Relaxed surfaces of Ni3Pd (I4/mmm)

Miller indices refer to the conventional cell with roughly a = 3.6 Å, c = 7.3 Å. A slab's termination, or an adsorbate's site, needn't be the most stable one. Unless it was free, the lattice is the bulk crystal's, which may come from another functional.

A (112) slab (15 Ni and 5 Pd atoms, net moment 12.6 μB), relaxed in RPBE:
20
Lattice="4.5037 0 0 0 5.2082 0 0 0 22.7785" pbc="T T F"
Pd 4.475 2.604 7.069
Ni 0.031 0 7.211
Ni 2.218 1.286 7.205
Ni 2.218 3.923 7.205
Pd 2.991 0 9.292
Ni 0.736 1.318 9.253
Ni 3.007 2.604 9.259
Ni 0.736 3.89 9.253
Ni 1.492 0 11.389
Ni 3.744 1.309 11.389
Pd 1.492 2.604 11.389
Ni 3.744 3.899 11.389
Pd 4.497 0 13.487
Ni 2.249 1.318 13.525
Ni 4.481 2.604 13.52
Ni 2.249 3.89 13.525
Ni 2.954 0 15.568
Ni 0.766 1.286 15.573
Ni 0.766 3.923 15.573
Pd 3.013 2.604 15.709

A (112) slab with O added as an adsorbate (30 Ni, 1 O and 10 Pd atoms, net moment 24.7 μB), relaxed in RPBE with the first 24 atoms held:
41
Lattice="4.5037 5.2082 0 -4.5037 5.2082 0 0 0 22.7785" pbc="T T F"
Pd -0.029 2.604 5.819
Pd -0.029 7.812 5.819
Ni -2.285 3.923 5.955
Ni 2.218 3.923 5.955
Ni -4.473 5.208 5.961
Ni 0.031 5.208 5.961
Ni -2.285 6.494 5.955
Ni 2.218 6.494 5.955
Ni 0.736 1.318 8.003
Ni -1.496 2.604 8.009
Ni 0.736 3.89 8.003
Pd -1.512 5.208 8.042
Pd 2.991 5.208 8.042
Ni 0.736 6.526 8.003
Ni -1.496 7.812 8.009
Ni 0.736 9.098 8.003
Ni -0.76 1.309 10.139
Pd 1.492 2.604 10.139
Ni -0.76 3.899 10.139
Ni -3.011 5.208 10.139
Ni 1.492 5.208 10.139
Ni -0.76 6.517 10.139
Pd 1.492 7.812 10.139
Ni -0.76 9.107 10.139
Pd -0.026 5.208 12.246
Ni -0.01 2.594 12.277
Ni -2.257 3.89 12.264
Ni 2.239 3.894 12.255
Pd 4.5 5.208 12.256
Ni -2.257 6.526 12.264
Ni 2.239 6.522 12.255
Ni -0.01 7.823 12.277
Ni 0.739 3.914 14.314
Ni 2.865 5.208 14.291
Ni 0.739 6.502 14.314
Ni 0.744 1.306 14.431
Pd -1.49 2.559 14.423
Ni -1.495 5.208 14.396
Pd -1.49 7.857 14.423
Ni 0.744 9.11 14.431
O -2.984 5.208 15.478

A (112) slab with O added as an adsorbate (30 Ni, 1 O and 10 Pd atoms, net moment 25 μB), relaxed in RPBE with the first 24 atoms held:
41
Lattice="4.5037 5.2082 0 -4.5037 5.2082 0 0 0 22.7785" pbc="T T F"
Pd -0.029 2.604 5.819
Pd -0.029 7.812 5.819
Ni -2.285 3.923 5.955
Ni 2.218 3.923 5.955
Ni -4.473 5.208 5.961
Ni 0.031 5.208 5.961
Ni -2.285 6.494 5.955
Ni 2.218 6.494 5.955
Ni 0.736 1.318 8.003
Ni -1.496 2.604 8.009
Ni 0.736 3.89 8.003
Pd -1.512 5.208 8.042
Pd 2.991 5.208 8.042
Ni 0.736 6.526 8.003
Ni -1.496 7.812 8.009
Ni 0.736 9.098 8.003
Ni -0.76 1.309 10.139
Pd 1.492 2.604 10.139
Ni -0.76 3.899 10.139
Ni -3.011 5.208 10.139
Ni 1.492 5.208 10.139
Ni -0.76 6.517 10.139
Pd 1.492 7.812 10.139
Ni -0.76 9.107 10.139
Pd -0.01 5.208 12.221
Pd 4.496 5.208 12.228
Ni -0.015 2.597 12.28
Ni -2.266 3.891 12.273
Ni 2.249 3.9 12.277
Ni -2.266 6.525 12.272
Ni 2.249 6.516 12.277
Ni -0.015 7.819 12.28
Ni 0.752 3.926 14.313
Ni -1.496 5.208 14.298
Ni 0.752 6.49 14.314
Ni 0.759 1.296 14.431
Pd -1.524 2.64 14.432
Ni 2.9 5.208 14.406
Pd -1.524 7.775 14.432
Ni 0.759 9.12 14.431
O 4.426 5.208 15.456

A (112) slab with O2H added as an adsorbate (1 H, 30 Ni, 2 O and 10 Pd atoms, net moment 25.4 μB), relaxed in RPBE with the first 24 atoms held:
43
Lattice="4.5037 5.2082 0 -4.5037 5.2082 0 0 0 22.7785" pbc="T T F"
Pd -0.029 2.604 5.819
Pd -0.029 7.812 5.819
Ni -2.285 3.923 5.955
Ni 2.218 3.923 5.955
Ni -4.473 5.208 5.961
Ni 0.031 5.208 5.961
Ni -2.285 6.494 5.955
Ni 2.218 6.494 5.955
Ni 0.736 1.318 8.003
Ni -1.496 2.604 8.009
Ni 0.736 3.89 8.003
Pd -1.512 5.208 8.042
Pd 2.991 5.208 8.042
Ni 0.736 6.526 8.003
Ni -1.496 7.812 8.009
Ni 0.736 9.098 8.003
Ni -0.76 1.309 10.139
Pd 1.492 2.604 10.139
Ni -0.76 3.899 10.139
Ni -3.011 5.208 10.139
Ni 1.492 5.208 10.139
Ni -0.76 6.517 10.139
Pd 1.492 7.812 10.139
Ni -0.76 9.107 10.139
Ni -0.046 2.6 12.229
Pd -0.011 5.194 12.238
Ni -2.26 6.515 12.234
Ni -0.007 7.812 12.25
Ni -2.285 3.867 12.31
Ni 2.241 3.914 12.266
Pd 4.502 5.205 12.271
Ni 2.257 6.508 12.297
Ni 0.789 1.348 14.349
Ni -1.577 5.224 14.271
Ni 0.781 6.496 14.294
Ni 0.733 3.991 14.409
Ni 2.919 5.198 14.41
Pd -1.457 7.758 14.367
Pd -1.542 2.631 14.521
Ni 0.753 9.152 14.459
O 0.345 2.638 15.569
O -0.411 9.825 15.889
H -0.751 9.182 16.538

A (112) slab with O2H added as an adsorbate (1 H, 30 Ni, 2 O and 10 Pd atoms, net moment 25.2 μB), relaxed in RPBE with the first 24 atoms held:
43
Lattice="4.5037 5.2082 0 -4.5037 5.2082 0 0 0 22.7785" pbc="T T F"
Pd -0.029 2.604 5.819
Pd -0.029 7.812 5.819
Ni -2.285 3.923 5.955
Ni 2.218 3.923 5.955
Ni -4.473 5.208 5.961
Ni 0.031 5.208 5.961
Ni -2.285 6.494 5.955
Ni 2.218 6.494 5.955
Ni 0.736 1.318 8.003
Ni -1.496 2.604 8.009
Ni 0.736 3.89 8.003
Pd -1.512 5.208 8.042
Pd 2.991 5.208 8.042
Ni 0.736 6.526 8.003
Ni -1.496 7.812 8.009
Ni 0.736 9.098 8.003
Ni -0.76 1.309 10.139
Pd 1.492 2.604 10.139
Ni -0.76 3.899 10.139
Ni -3.011 5.208 10.139
Ni 1.492 5.208 10.139
Ni -0.76 6.517 10.139
Pd 1.492 7.812 10.139
Ni -0.76 9.107 10.139
Pd -0.005 5.209 12.214
Pd 0.013 0.021 12.267
Ni -0.004 2.594 12.288
Ni -2.251 3.887 12.261
Ni 2.264 3.888 12.272
Ni -2.256 6.529 12.278
Ni 2.253 6.522 12.259
Ni -0.04 7.82 12.285
Ni 0.75 3.951 14.29
Ni -1.526 5.174 14.28
Ni 2.929 5.199 14.297
Ni 0.768 6.481 14.307
Ni 0.769 9.09 14.309
Pd -1.499 2.59 14.441
Ni 0.756 1.24 14.489
Pd -1.491 7.804 14.484
O 0.871 1.402 16.318
O -2.33 7.262 16.724
H 1.832 2.858 17.164

A (112) slab with O2H added as an adsorbate (1 H, 30 Ni, 2 O and 10 Pd atoms, net moment 25.3 μB), relaxed in RPBE with the first 24 atoms held:
43
Lattice="4.5037 5.2082 0 -4.5037 5.2082 0 0 0 22.7785" pbc="T T F"
Pd -0.029 2.604 5.819
Pd -0.029 7.812 5.819
Ni -2.285 3.923 5.955
Ni 2.218 3.923 5.955
Ni -4.473 5.208 5.961
Ni 0.031 5.208 5.961
Ni -2.285 6.494 5.955
Ni 2.218 6.494 5.955
Ni 0.736 1.318 8.003
Ni -1.496 2.604 8.009
Ni 0.736 3.89 8.003
Pd -1.512 5.208 8.042
Pd 2.991 5.208 8.042
Ni 0.736 6.526 8.003
Ni -1.496 7.812 8.009
Ni 0.736 9.098 8.003
Ni -0.76 1.309 10.139
Pd 1.492 2.604 10.139
Ni -0.76 3.899 10.139
Ni -3.011 5.208 10.139
Ni 1.492 5.208 10.139
Ni -0.76 6.517 10.139
Pd 1.492 7.812 10.139
Ni -0.76 9.107 10.139
Pd 4.497 5.204 12.22
Ni -0.017 2.605 12.253
Ni -2.249 3.911 12.288
Ni 2.255 3.869 12.3
Pd -0.024 5.207 12.258
Ni -2.248 6.513 12.279
Ni 2.247 6.523 12.261
Ni -0.023 7.813 12.271
Ni 0.759 1.294 14.279
Ni 0.786 3.917 14.309
Ni 2.971 5.218 14.306
Ni 0.814 6.508 14.293
Ni 0.786 9.142 14.301
Pd -1.471 2.597 14.435
Ni -1.512 5.224 14.487
Pd -1.476 7.835 14.492
O -1.398 5.399 16.326
O -1.38 6.853 16.724
H -2.266 6.934 17.132

A (112) slab (15 Ni and 5 Pd atoms, net moment 14.4 μB), relaxed in r2SCAN:
20
Lattice="4.4154 0 0 0 5.1057 0 0 0 22.6116" pbc="T T F"
Pd 4.402 2.553 7.086
Ni 0.046 0 7.189
Ni 2.188 1.255 7.173
Ni 2.188 3.851 7.173
Pd 2.94 0 9.242
Ni 0.729 1.281 9.203
Ni 2.943 2.553 9.204
Ni 0.729 3.824 9.203
Ni 1.463 0 11.306
Ni 3.671 1.283 11.306
Pd 1.463 2.553 11.306
Ni 3.671 3.823 11.306
Pd 4.402 0 13.369
Ni 2.198 1.281 13.409
Ni 4.399 2.553 13.407
Ni 2.198 3.824 13.409
Ni 2.881 0 15.422
Ni 0.739 1.255 15.439
Ni 0.739 3.851 15.439
Pd 2.94 2.553 15.525

A (312) slab (30 Ni and 10 Pd atoms, net moment 28 μB), relaxed in r2SCAN:
40
Lattice="4.4154 0 0 -1.4884 9.7716 0 0 0 24.0749" pbc="T T F"
Pd 1.472 4.886 7.13
Ni 0.033 0.004 7.301
Ni 0.637 2.447 7.308
Ni 2.158 7.361 7.286
Pd 2.862 1.746 8.085
Ni 3.675 4.213 8.237
Ni 0.006 6.666 8.184
Ni 0.73 9.058 8.198
Ni 0.713 1.097 9.333
Ni 1.472 3.565 9.29
Ni 2.201 5.977 9.303
Pd 2.976 8.417 9.367
Ni 3.653 2.869 10.349
Ni 2.924 0.441 10.383
Pd -0.015 5.333 10.415
Ni 0.738 7.765 10.421
Pd 1.451 2.229 11.468
Ni 2.196 4.655 11.479
Ni 2.916 7.089 11.5
Ni -0.75 9.554 11.517
Ni 3.665 1.544 12.558
Ni -0.001 4.009 12.575
Ni 0.718 6.443 12.596
Pd 1.464 8.869 12.607
Ni 1.479 0.885 13.692
Ni 2.176 3.333 13.653
Pd 2.929 5.765 13.66
Ni -0.738 8.229 13.726
Ni 3.69 0.229 14.742
Pd -0.062 2.681 14.707
Ni 0.713 5.121 14.772
Ni 1.443 7.533 14.785
Ni -0.76 6.885 15.837
Ni 2.184 2.04 15.877
Ni 2.909 4.432 15.891
Pd 0.053 9.352 15.99
Ni -0.046 1.323 16.774
Ni 0.756 3.737 16.789
Ni 2.277 8.651 16.766
Pd 1.443 6.212 16.945

A (100) slab (18 Ni and 6 Pd atoms, net moment 16.6 μB), relaxed in r2SCAN:
24
Lattice="3.6103 0 0 0 7.2053 0 0 0 23.3056" pbc="T T F"
Pd 0 3.603 7.058
Ni 0 0 7.236
Ni 1.805 1.752 7.238
Ni 1.805 5.453 7.238
Ni 0 1.823 8.91
Ni 1.805 3.603 8.874
Ni 0 5.382 8.91
Pd 1.805 0 8.988
Pd 0 3.603 10.726
Ni 0 0 10.767
Ni 1.805 1.807 10.757
Ni 1.805 5.398 10.757
Ni 0 1.795 12.548
Ni 1.805 3.603 12.538
Ni 0 5.41 12.548
Pd 1.805 0 12.579
Pd 0 3.603 14.317
Ni 0 0 14.432
Ni 1.805 1.779 14.396
Ni 1.805 5.426 14.396
Ni 0 1.85 16.067
Ni 1.805 3.603 16.07
Ni 0 5.355 16.067
Pd 1.805 0 16.247

A (213) slab (48 Ni and 16 Pd atoms, net moment 45 μB), relaxed in r2SCAN:
64
Lattice="4.4154 0 0 -1.4635 15.8734 0 0 0 24.9995" pbc="T T F"
Ni 0.195 0.028 7.357
Ni 2.223 1.317 7.589
Ni -0.831 9.287 7.678
Pd 0.017 2.516 7.777
Pd 1.377 10.391 7.799
Ni 2.222 3.732 8.188
Ni -0.803 11.654 8.217
Ni 0.068 4.917 8.531
Ni 1.476 12.796 8.505
Ni 2.207 6.124 8.827
Ni -0.813 14.031 8.828
Pd 0.018 7.362 9.034
Pd 1.394 15.236 9.015
Ni 0.698 0.665 9.504
Ni 2.191 8.592 9.484
Ni 2.957 1.898 9.818
Ni -0.004 9.837 9.854
Ni 0.748 3.154 10.145
Ni 2.188 11.069 10.151
Pd 2.961 4.388 10.51
Pd -0.018 12.337 10.527
Ni 0.748 5.636 10.815
Ni 2.19 13.573 10.82
Ni 2.964 6.87 11.132
Ni -0.004 14.797 11.158
Ni 3.657 0.129 11.467
Ni 0.728 8.081 11.471
Pd 1.468 1.373 11.82
Pd 2.93 9.305 11.848
Ni 3.673 2.596 12.163
Ni 0.721 10.529 12.168
Ni 1.476 3.841 12.489
Ni 2.927 11.763 12.511
Ni 3.682 5.074 12.832
Ni 0.73 13.008 12.836
Pd 1.473 6.298 13.152
Pd 2.935 14.231 13.18
Ni 3.675 7.522 13.528
Ni 0.746 15.475 13.532
Ni -0.009 0.806 13.841
Ni 1.439 8.734 13.867
Ni 2.213 2.031 14.179
Ni -0.761 9.968 14.184
Pd 0.006 3.267 14.473
Pd 1.442 11.216 14.49
Ni 2.215 4.534 14.848
Ni -0.761 12.45 14.854
Ni -0.009 5.766 15.146
Ni 1.446 13.706 15.182
Ni 2.212 7.012 15.515
Ni -0.711 14.939 15.496
Pd 3.009 0.367 15.985
Pd -0.03 8.241 15.966
Ni 0.801 1.573 16.171
Ni 2.196 9.48 16.173
Ni 2.927 2.808 16.495
Ni -0.081 10.686 16.468
Ni 0.791 3.95 16.782
Ni 2.181 11.871 16.811
Pd 3.026 5.212 17.2
Pd -0.029 13.088 17.222
Ni 0.819 6.317 17.321
Ni 2.18 14.287 17.41
Ni -0.207 15.575 17.643

A (213) slab (24 Ni and 8 Pd atoms, net moment 22.7 μB), relaxed in r2SCAN with the first 12 atoms held:
32
Lattice="4.4154 0 0 1.476 7.9367 0 0 0 24.6645" pbc="T T F"
Pd 2.939 4.38 10.49
Ni 5.147 5.612 10.825
Ni 2.939 6.843 11.16
Ni 3.671 0.138 11.495
Pd 1.463 1.37 11.83
Ni 3.671 2.602 12.165
Ni 1.463 3.833 12.5
Ni 3.671 5.065 12.835
Pd 1.463 6.297 13.17
Ni 3.671 7.528 13.505
Ni 4.403 0.823 13.84
Ni 2.195 2.055 14.175
Ni 1.662 7.933 7.347
Ni 2.21 1.282 7.59
Pd 4.413 2.476 7.766
Ni 2.198 3.702 8.18
Ni 4.456 4.876 8.498
Ni 2.16 6.086 8.811
Pd 4.366 7.302 9.058
Ni 0.71 0.654 9.501
Ni 2.947 1.889 9.82
Ni 0.73 3.137 10.137
Pd 4.403 3.289 14.482
Ni 2.197 4.539 14.852
Ni 4.385 5.781 15.148
Ni 2.217 7.035 15.513
Pd 2.93 0.332 15.944
Ni 0.747 1.556 16.16
Ni 2.889 2.775 16.472
Ni 0.755 3.946 16.793
Pd 2.993 5.196 17.188
Ni 5.21 6.322 17.308

A (116) slab (30 Ni and 10 Pd atoms, net moment 28.6 μB), relaxed in r2SCAN:
40
Lattice="5.1057 0 0 0 8.4636 0 0 0 24.0599" pbc="T T F"
Pd 2.553 8.443 7.164
Ni 0 0.147 7.339
Ni 1.259 4.179 7.259
Ni 3.847 4.179 7.259
Pd 0 6.174 8.037
Ni 1.303 1.952 8.187
Ni 3.803 1.952 8.187
Ni 2.553 6.141 8.251
Ni 0 3.845 9.312
Ni 1.279 8.05 9.31
Ni 3.827 8.05 9.31
Pd 2.553 3.855 9.379
Pd 0 1.536 10.359
Ni 2.553 1.536 10.438
Ni 1.246 5.783 10.371
Ni 3.86 5.783 10.371
Ni 0 7.682 11.443
Ni 1.272 3.456 11.506
Ni 3.834 3.456 11.506
Pd 2.553 7.672 11.491
Ni 1.281 1.144 12.554
Ni 3.825 1.144 12.554
Pd 0 5.392 12.569
Ni 2.553 5.382 12.617
Ni 0 3.064 13.622
Pd 2.553 3.064 13.7
Ni 1.307 7.281 13.689
Ni 3.799 7.281 13.689
Pd 0 0.745 14.681
Ni 2.553 0.756 14.748
Ni 1.274 5.014 14.75
Ni 3.832 5.014 14.75
Ni 0 6.923 15.809
Ni 1.25 2.648 15.873
Ni 3.856 2.648 15.873
Pd 2.553 6.89 16.023
Ni 2.553 4.454 16.72
Ni 1.294 0.422 16.801
Ni 3.811 0.422 16.801
Pd 0 4.621 16.896

A (301) slab (54 Ni and 18 Pd atoms, net moment 50 μB), relaxed in r2SCAN:
72
Lattice="7.2205 0 0 -1.8051 10.9576 0 0 0 24.9628" pbc="T T F"
Ni -0.005 0.188 7.317
Ni 1.785 1.795 7.597
Ni 5.435 1.799 7.601
Pd 0.002 3.633 7.661
Pd 3.61 3.611 7.694
Ni 1.807 5.406 8.144
Ni 5.415 5.398 8.148
Ni 0.007 7.086 8.438
Ni 3.607 7.12 8.444
Ni 1.808 8.771 8.735
Ni 5.408 8.862 8.654
Pd 0.089 10.569 8.788
Pd 3.518 10.581 8.799
Ni 0.005 1.49 9.215
Ni 3.602 1.512 9.166
Ni 1.81 3.309 9.479
Ni 5.413 3.309 9.479
Ni 3.619 5.041 9.823
Ni -0.009 5.051 9.8
Pd 1.798 6.797 10.196
Pd 5.422 6.849 10.164
Ni 0.001 8.606 10.408
Ni 3.608 8.599 10.403
Ni 5.418 10.367 10.628
Ni 1.802 10.37 10.68
Ni 1.812 1.157 10.929
Ni 5.409 1.16 10.929
Pd 3.609 2.943 11.286
Pd 0.004 2.965 11.257
Ni 1.801 4.722 11.616
Ni 5.418 4.736 11.599
Ni -0.01 6.544 11.949
Ni 3.621 6.511 11.92
Ni 1.811 8.314 12.223
Ni 5.412 8.3 12.236
Pd -0.021 10.066 12.484
Pd 3.631 10.065 12.479
Ni 0.003 0.874 12.727
Ni 3.604 0.859 12.739
Ni 5.426 2.63 13.013
Ni 1.795 2.662 13.043
Ni 3.614 4.452 13.347
Ni -0.003 4.437 13.364
Pd 1.807 6.23 13.676
Pd 5.411 6.208 13.706
Ni 0.006 8.013 14.034
Ni 3.603 8.017 14.034
Ni 1.808 9.761 14.283
Ni 5.413 9.764 14.334
Ni 1.807 0.575 14.56
Ni 5.414 0.567 14.555
Pd -0.006 2.324 14.799
Pd 3.618 2.377 14.767
Ni 1.796 4.132 15.14
Ni 5.424 4.122 15.163
Ni 0.003 5.865 15.484
Ni 3.605 5.864 15.484
Ni 5.411 7.683 15.748
Ni 1.813 7.662 15.796
Ni 3.607 0.403 16.228
Pd 0.093 9.549 16.164
Pd 3.521 9.562 16.174
Ni 0.007 0.311 16.309
Ni 1.808 2.053 16.519
Ni 5.409 2.087 16.525
Ni 0.001 3.776 16.814
Ni 3.608 3.767 16.819
Pd 5.414 5.54 17.301
Pd 1.806 5.562 17.268
Ni -0.02 7.375 17.362
Ni 3.63 7.378 17.366
Ni 5.42 8.985 17.646

A (101) slab (24 Ni and 8 Pd atoms, net moment 22 μB), relaxed in r2SCAN:
32
Lattice="4.4154 0 0 -1.4635 6.5895 0 0 0 27.191" pbc="T T F"
Ni -1.318 6.524 7.383
Ni 2.219 0.993 8.064
Ni -0.834 4.304 8.115
Pd 1.39 5.213 8.642
Pd 0.021 2.049 8.683
Ni 2.205 2.962 9.579
Ni -0.759 6.273 9.593
Ni 2.957 0.66 10.35
Ni 0.008 3.944 10.394
Ni 2.205 4.94 11.146
Ni 0.733 1.657 11.176
Pd 2.937 2.637 11.996
Pd 0.014 5.943 11.974
Ni 3.674 0.328 12.778
Ni 0.73 3.637 12.789
Ni 1.456 1.317 13.599
Ni 2.947 4.622 13.592
Ni 3.673 2.302 14.402
Ni 0.729 5.612 14.413
Pd 1.466 3.303 15.195
Pd 2.926 6.586 15.217
Ni 2.198 0.999 16.045
Ni -0.746 4.283 16.015
Ni -0.021 1.996 16.797
Ni 1.446 5.28 16.841
Ni 2.198 2.978 17.612
Ni -0.717 6.256 17.598
Pd 3.013 0.726 18.549
Pd -0.033 3.891 18.508
Ni 0.822 1.635 19.076
Ni 2.184 4.947 19.127
Ni -0.158 6.005 19.808

A (001) slab (9 Ni and 3 Pd atoms, net moment 8.4 μB), relaxed in r2SCAN with the first 4 atoms held:
12
Lattice="3.6103 0 0 0 3.6103 0 0 0 23.2866" pbc="T T F"
Ni 1.805 0 10.743
Ni 0 1.805 10.743
Ni 0 0 12.544
Pd 1.805 1.805 12.544
Ni 1.805 0 7.165
Ni 0 1.805 7.165
Pd 0 0 8.901
Ni 1.805 1.805 8.966
Ni 1.805 0 14.36
Ni 0 1.805 14.36
Ni 1.805 1.805 15.968
Pd 0 0 16.183

A (301) slab (27 Ni and 9 Pd atoms, net moment 25.1 μB), relaxed in r2SCAN with the first 14 atoms held:
36
Lattice="3.6103 0 0 -1.8051 10.9576 0 0 0 24.6661" pbc="T T F"
Ni 1.805 10.363 10.404
Ni 1.805 1.182 10.701
Pd 0 2.959 10.998
Ni 1.805 4.735 11.294
Ni 0 6.512 11.591
Ni 1.805 8.289 11.888
Pd 0 10.065 12.185
Ni 0 0.885 12.481
Ni 1.805 2.661 12.778
Ni 0 4.438 13.075
Pd 1.805 6.215 13.372
Ni 0 7.991 13.668
Ni 1.805 9.768 13.965
Ni 1.805 0.587 14.262
Ni 1.805 1.814 7.374
Pd 0 3.61 7.406
Ni 1.805 5.385 7.841
Ni 0 7.107 8.126
Ni 1.805 8.826 8.436
Pd 0 10.608 8.572
Ni 0 1.48 8.912
Ni 1.805 3.291 9.191
Ni 0 5.038 9.519
Pd 1.805 6.811 9.838
Ni 0 8.592 10.117
Pd 0 2.366 14.538
Ni 1.805 4.143 14.886
Ni 0 5.865 15.168
Ni 1.805 7.682 15.434
Pd 0 9.563 15.809
Ni 0 0.343 15.994
Ni 1.805 2.089 16.261
Ni 0 3.81 16.536
Pd 1.805 5.607 16.988
Ni 0 7.401 17.048
Ni 1.805 8.947 17.41

A (201) slab (36 Ni and 12 Pd atoms, net moment 33.3 μB), relaxed in r2SCAN:
48
Lattice="3.6103 0 0 0 14.8559 0 0 0 24.7861" pbc="T T F"
Ni 1.805 1.781 7.346
Pd 0 3.595 7.544
Ni 1.805 11.112 7.701
Ni 1.805 5.328 8.159
Ni 0 12.605 8.178
Pd 1.805 14.35 8.337
Ni 0 6.99 8.579
Ni 0 1.329 8.827
Ni 1.805 8.671 8.959
Ni 1.805 3.124 9.278
Pd 0 10.377 9.261
Ni 0 4.842 9.785
Ni 1.805 12.198 9.78
Ni 0 14.022 10.148
Pd 1.805 6.57 10.293
Ni 1.805 0.866 10.543
Ni 0 8.304 10.689
Pd 0 2.625 11.032
Ni 1.805 10.033 11.096
Ni 1.805 4.365 11.543
Ni 0 11.772 11.501
Pd 1.805 13.54 11.916
Ni 0 6.125 12.029
Ni 0 0.428 12.325
Ni 1.805 7.863 12.461
Ni 1.805 2.165 12.757
Pd 0 9.606 12.87
Ni 0 3.925 13.243
Ni 1.805 11.375 13.285
Ni 0 13.113 13.69
Pd 1.805 5.666 13.754
Ni 1.805 14.842 14.097
Ni 0 7.425 14.243
Pd 0 1.721 14.493
Ni 1.805 9.124 14.638
Ni 1.805 3.449 15.002
Ni 0 10.948 15.006
Ni 0 5.166 15.508
Pd 1.805 12.769 15.525
Ni 0 14.476 15.827
Ni 1.805 6.962 15.959
Ni 1.805 1.301 16.207
Pd 0 8.797 16.449
Ni 0 2.962 16.628
Ni 1.805 10.541 16.608
Ni 0 12.034 17.085
Pd 1.805 4.696 17.242
Ni 0 6.51 17.441
